Relaxed surfaces of Co2Te2BrCl (Pmm2)

Miller indices refer to the conventional cell with roughly a = 3.6 Å, b = 5.1 Å, c = 8.5 Å. A slab's termination, or an adsorbate's site, needn't be the most stable one. Unless it was free, the lattice is the bulk crystal's, which may come from another functional.

A (001) slab (2 Br, 2 Cl, 4 Co and 4 Te atoms), relaxed in RPBE with the first 6 atoms held:
12
Lattice="5.152 0 0 0 7.1153 0 0 0 19.6725" pbc="T T F"
Br 2.576 0.001 5.81
Br 2.576 3.559 5.81
Co 2.576 1.779 7.514
Co 2.576 5.337 7.514
Te 0 1.783 8.041
Te 0 5.34 8.041
Te 2.576 0.001 9.268
Te 2.576 3.559 9.268
Co 0 0.004 9.832
Co 0 3.562 9.832
Cl 0 1.783 11.359
Cl 0 5.341 11.359

A (001) slab with C added as an adsorbate (2 Br, 1 C, 2 Cl, 4 Co and 4 Te atoms, net moment 0.3 μB), relaxed in RPBE with the first 6 atoms held:
13
Lattice="5.152 0 0 0 7.1153 0 0 0 19.6725" pbc="T T F"
Cl 0 1.782 5.839
Cl 0 5.34 5.839
Co 0 0.004 7.376
Co 0 3.562 7.376
Te 2.576 0.001 7.908
Te 2.576 3.559 7.908
Te 0 1.753 9.179
Te 0 5.369 9.179
Co 2.576 1.603 9.825
Co 2.576 5.516 9.826
C 2.576 0.002 10.756
Br 2.576 3.56 11.466
Br 2.576 0.002 12.677

A (001) slab with CH3 added as an adsorbate (2 Br, 1 C, 2 Cl, 4 Co, 3 H and 4 Te atoms, net moment 0.1 μB), relaxed in RPBE with the first 6 atoms held:
16
Lattice="5.152 0 0 0 7.1153 0 0 0 19.6725" pbc="T T F"
Cl 0 1.782 5.839
Cl 0 5.34 5.839
Co 0 0.004 7.376
Co 0 3.562 7.376
Te 2.576 0.001 7.908
Te 2.576 3.559 7.908
Te 5.151 1.766 9.173
Te 0.001 5.356 9.173
Co 2.582 1.818 9.671
Co 2.583 5.3 9.67
Br 2.608 3.563 11.474
Br 2.305 7.113 11.677
H 4.344 0.908 12.864
H 4.349 6.203 12.855
C 3.77 7.11 13.033
H 3.273 7.104 14.006

A (001) slab with CH3 added as an adsorbate (2 Br, 1 C, 2 Cl, 4 Co, 3 H and 4 Te atoms, net moment 0.2 μB), relaxed in RPBE with the first 6 atoms held:
16
Lattice="5.152 0 0 0 7.1153 0 0 0 19.6725" pbc="T T F"
Cl 0 1.782 5.839
Cl 0 5.34 5.839
Co 0 0.004 7.376
Co 0 3.562 7.376
Te 2.576 0.001 7.908
Te 2.576 3.559 7.908
Te 0 1.812 9.203
Te 0 5.31 9.202
Co 2.576 1.676 9.643
Co 2.576 5.441 9.643
Br 2.576 0 11.461
Br 2.576 3.249 14.616
H 1.676 5.583 14.938
H 3.476 5.583 14.938
C 2.576 5.09 15.311
H 2.576 5.031 16.403

A (001) slab with CH3 added as an adsorbate (2 Br, 1 C, 2 Cl, 4 Co, 3 H and 4 Te atoms, net moment 0.1 μB), relaxed in RPBE with the first 6 atoms held:
16
Lattice="5.152 0 0 0 7.1153 0 0 0 19.6725" pbc="T T F"
Br 2.576 0.001 5.81
Br 2.576 3.559 5.81
Co 2.576 1.779 7.514
Co 2.576 5.337 7.514
Te 0 1.783 8.041
Te 0 5.34 8.041
Te 2.574 3.579 9.317
Te 2.573 7.096 9.317
Co 0.001 0.081 9.793
Co 0.001 3.483 9.794
Cl 0.013 1.78 11.43
Cl 4.907 5.336 12.033
H 1.73 4.424 13.003
H 1.74 6.232 12.998
C 1.152 5.332 13.188
H 0.732 5.337 14.198

A (001) slab (2 Br, 2 Cl, 4 Co and 4 Te atoms), relaxed in RPBE with the first 6 atoms held:
12
Lattice="5.152 0 0 0 7.1153 0 0 0 19.6725" pbc="T T F"
Cl 0 1.782 5.839
Cl 0 5.34 5.839
Co 0 0.004 7.376
Co 0 3.562 7.376
Te 2.576 0.001 7.908
Te 2.576 3.559 7.908
Te 5.148 1.783 9.13
Te 5.149 5.341 9.13
Co 2.573 1.779 9.696
Co 2.573 5.336 9.696
Br 2.543 0 11.392
Br 2.579 3.557 11.384
